Relaxed surfaces of Cu2MnSiS4 (Pmn21)

Miller indices refer to the conventional cell with roughly a = 7.5 Å, b = 6.4 Å, c = 6.2 Å. A slab's termination, or an adsorbate's site, needn't be the most stable one. Unless it was free, the lattice is the bulk crystal's, which may come from another functional.

A (010) slab (16 Cu, 8 Mn, 32 S and 8 Si atoms), relaxed in r2SCAN:
64
Lattice="9.6975 0 0 1.8721 9.5151 0 0 0 24.9515" pbc="T T F"
S 1.834 0.496 7.065
S 4.944 3.054 7.065
S 7.619 5.254 7.065
S 10.729 7.811 7.065
Cu 6.18 1.362 7.769
Cu 9.041 3.715 7.768
Cu 2.267 6.12 7.769
Cu 5.128 8.472 7.768
S 8.385 1.597 7.977
S 4.472 6.354 7.977
Si 5.851 4.677 8.104
Si 1.939 9.434 8.104
Mn 3.005 2.241 8.26
Mn 8.79 6.999 8.26
S 1.442 4.143 8.409
S 7.226 8.9 8.409
Mn 7.786 2.324 10.223
S 6.247 4.197 10.174
Mn 3.874 7.081 10.223
S 2.334 8.955 10.174
Si 0.995 4.685 10.446
Si 6.78 9.443 10.446
S 3.547 1.583 10.513
S 9.332 6.34 10.513
Cu 1.453 1.151 11.342
Cu 4.376 3.555 11.341
Cu 7.237 5.909 11.342
Cu 10.16 8.313 11.341
S 6.73 0.468 11.435
S 9.811 3.002 11.436
S 2.817 5.225 11.435
S 5.899 7.76 11.436
S 1.881 0.468 13.516
S 4.962 3.002 13.516
S 7.666 5.225 13.516
S 10.747 7.76 13.516
Cu 6.301 1.151 13.609
Cu 9.224 3.555 13.61
Cu 2.389 5.909 13.609
Cu 5.312 8.313 13.61
S 8.396 1.583 14.438
S 4.484 6.34 14.438
Si 5.844 4.685 14.506
Si 1.931 9.443 14.506
Mn 2.938 2.324 14.729
Mn 8.722 7.081 14.729
S 1.398 4.197 14.777
S 7.183 8.955 14.777
S 6.29 4.143 16.542
S 2.378 8.9 16.542
Mn 7.854 2.241 16.691
Mn 3.941 6.999 16.691
Si 1.003 4.677 16.847
Si 6.787 9.434 16.847
S 3.536 1.597 16.974
S 9.321 6.354 16.974
Cu 1.331 1.362 17.183
Cu 4.192 3.715 17.184
Cu 7.116 6.12 17.183
Cu 9.977 8.472 17.184
S 6.683 0.496 17.887
S 9.793 3.054 17.886
S 2.77 5.254 17.887
S 5.88 7.811 17.886

A (120) slab (32 Cu, 16 Mn, 64 S and 16 Si atoms), relaxed in r2SCAN:
128
Lattice="12.3196 0 0 0 16.2817 0 0 0 26.9225" pbc="T T F"
S 5.287 8.743 7.114
S 11.447 8.743 7.114
S 2.396 11.343 7.379
S 8.556 11.343 7.379
Cu 3.176 9.276 7.692
Cu 9.336 9.276 7.692
Mn 0.242 10.624 8.034
Mn 6.402 10.624 8.034
S 5.336 5.552 8.486
S 11.496 5.552 8.486
S 2.027 7.557 8.547
S 8.187 7.557 8.547
Si 6.01 7.543 8.714
Si 12.169 7.543 8.714
Cu 3.24 5.8 9.157
Cu 9.4 5.8 9.157
Si 2.987 12.11 9.288
Si 9.147 12.11 9.288
S 5.157 12.155 9.329
S 11.317 12.155 9.329
S 2.323 14.08 9.513
S 8.483 14.08 9.513
S 5.364 1.959 10.023
S 11.524 1.959 10.023
Cu 0.211 13.863 10.077
Cu 6.371 13.863 10.077
Mn 5.993 4.247 10.406
Mn 12.153 4.247 10.406
S 2.283 4.312 10.528
S 8.443 4.312 10.528
Mn 3.007 8.472 10.603
S 5.44 8.47 10.589
Mn 9.167 8.472 10.603
S 11.6 8.47 10.589
Cu 3.273 2.303 10.669
Cu 9.433 2.303 10.669
Cu 6.153 10.687 10.82
Cu 12.313 10.687 10.82
S 2.282 10.787 10.876
S 8.442 10.787 10.876
Cu 3.001 14.896 11.53
Cu 9.16 14.896 11.53
S 5.278 15.141 11.517
S 11.438 15.141 11.517
S 2.054 0.716 11.631
S 8.214 0.716 11.631
Si 6.066 0.855 11.697
Si 12.226 0.855 11.697
Si 2.984 5.156 12.382
S 5.126 5.19 12.439
Si 9.144 5.156 12.382
S 11.285 5.19 12.439
Cu 6.122 7.252 12.411
Cu 12.282 7.252 12.411
S 2.245 7.159 12.537
S 8.405 7.159 12.537
S 5.328 11.368 12.91
S 11.488 11.368 12.91
Cu 3.044 11.522 12.933
Cu 9.204 11.522 12.933
S 2.336 13.673 13.344
Mn 6.08 13.691 13.282
S 8.495 13.673 13.344
Mn 12.239 13.691 13.282
Mn 3 1.652 13.64
S 5.416 1.667 13.579
Mn 9.16 1.652 13.64
S 11.576 1.667 13.579
Cu 6.125 3.819 13.988
Cu 12.285 3.819 13.988
S 2.249 3.975 14.011
S 8.409 3.975 14.011
S 5.324 8.183 14.376
S 11.484 8.183 14.376
Cu 3.041 8.089 14.504
Cu 9.201 8.089 14.504
S 2.044 10.15 14.482
S 8.204 10.15 14.482
Si 6.063 10.185 14.537
Si 12.223 10.185 14.537
Si 2.986 14.485 15.226
Si 9.146 14.485 15.226
S 5.133 14.623 15.293
S 11.293 14.623 15.293
S 2.199 0.2 15.404
S 8.359 0.2 15.404
Cu 6.081 0.442 15.391
Cu 12.241 0.442 15.391
S 5.362 4.552 16.046
S 11.521 4.552 16.046
Cu 3.073 4.653 16.104
Cu 9.233 4.653 16.104
S 2.36 6.869 16.325
Mn 6.085 6.868 16.308
S 8.52 6.869 16.325
Mn 12.244 6.868 16.308
Cu 0.192 13.034 16.253
Cu 6.352 13.034 16.253
S 5.362 11.025 16.393
S 11.522 11.025 16.393
Mn 2.912 11.094 16.514
Mn 9.072 11.094 16.514
Cu 3.289 1.477 16.846
Cu 9.449 1.477 16.846
S 2.282 13.381 16.899
S 8.442 13.381 16.899
S 5.401 1.259 17.408
S 11.561 1.259 17.408
S 2.076 3.185 17.592
Si 6.065 3.228 17.634
S 8.236 3.185 17.592
Si 12.225 3.228 17.634
Cu 0.16 9.532 17.759
Cu 6.32 9.532 17.759
Si 2.929 7.793 18.2
Si 9.089 7.793 18.2
S 5.107 7.774 18.366
S 11.266 7.774 18.366
S 2.257 9.784 18.431
S 8.416 9.784 18.431
Mn 3.32 4.707 18.897
Mn 9.48 4.707 18.897
Cu 0.096 6.06 19.228
Cu 6.256 6.06 19.228
S 5.477 3.992 19.544
S 11.637 3.992 19.544
S 2.207 6.595 19.802
S 8.366 6.595 19.802

A (110) slab (24 Cu, 12 Mn, 48 S and 12 Si atoms), relaxed in r2SCAN:
96
Lattice="11.6078 0 0 5.0703 10.4419 0 0 0 27.9359" pbc="T T F"
S 11.412 2.714 7.084
S 8.143 7.935 7.084
S 3.7 1.274 7.611
S 12.039 6.495 7.611
Mn 1.354 1.139 7.905
Mn 9.693 6.36 7.905
Cu 12.608 4.352 8.029
Cu 9.34 9.573 8.029
S 8.696 0.916 8.28
S 5.427 6.137 8.28
Si 9.994 2.51 8.672
S 8.806 4.324 8.692
Si 6.726 7.731 8.672
S 5.537 9.545 8.692
Cu 6.6 4.395 8.914
Cu 14.939 9.616 8.914
S 2.726 4.092 9.417
S 11.065 9.313 9.417
Si 3.802 2.223 9.505
Si 12.141 7.444 9.505
Cu 7.205 0.749 9.989
S 5.851 2.597 9.963
Cu 3.936 5.97 9.989
S 14.19 7.818 9.963
Cu 0.704 0.433 10.568
S 11 2.307 10.594
Cu 9.043 5.654 10.568
S 7.731 7.528 10.594
S 2.931 0.968 11.026
S 11.27 6.189 11.026
Mn 12.555 4.129 11.054
Mn 9.286 9.35 11.054
S 8.042 0.52 12.111
Mn 6.095 3.729 12.088
S 4.773 5.741 12.111
Mn 14.434 8.95 12.088
Cu 9.502 2.287 12.357
S 8.438 4.308 12.394
Cu 6.233 7.508 12.357
S 5.169 9.529 12.394
Cu 3.143 1.932 13.099
Cu 11.482 7.152 13.099
S 2.001 3.906 13.242
S 10.34 9.127 13.242
Si 6.543 0.365 13.632
Si 3.274 5.586 13.632
S 5.341 2.139 13.715
S 13.68 7.36 13.715
S 10.784 1.913 14.224
S 7.515 7.134 14.224
Si 0.247 0.057 14.306
Si 8.586 5.278 14.306
S 2.315 0.468 14.692
S 10.654 5.689 14.692
Cu 11.932 3.799 14.836
Cu 8.663 9.02 14.836
S 7.479 0.074 15.545
S 4.21 5.295 15.545
Cu 5.566 3.456 15.582
Cu 13.905 8.677 15.582
S 7.793 3.998 15.828
S 4.524 9.218 15.828
Mn 9.024 1.928 15.85
Mn 5.755 7.149 15.85
Mn 2.576 1.512 16.878
S 12.892 3.57 16.909
Mn 10.915 6.733 16.878
S 9.624 8.791 16.909
S 4.893 2.116 17.346
S 13.232 7.337 17.346
Cu 6.005 0.117 17.373
Cu 2.736 5.338 17.373
Cu 7.957 4.854 17.949
Cu 16.296 10.075 17.949
S 10.153 1.657 17.974
S 6.884 6.878 17.974
Si 11.385 3.337 18.43
Si 8.116 8.558 18.43
S 10.177 5.122 18.52
S 6.908 10.343 18.52
Cu 8.208 1.766 19.024
Cu 4.939 6.987 19.024
S 4.039 4.971 19.245
S 12.378 10.192 19.245
Si 5.153 3.11 19.267
Si 13.492 8.331 19.267
S 7.155 3.583 19.657
S 15.494 8.804 19.657
Cu 2.356 1.565 19.911
Cu 10.695 6.786 19.911
Mn 13.433 5.063 20.046
Mn 10.164 10.284 20.046
S 12.283 3.013 20.326
S 9.015 8.234 20.326
S 4.351 1.927 20.856
S 12.69 7.148 20.856
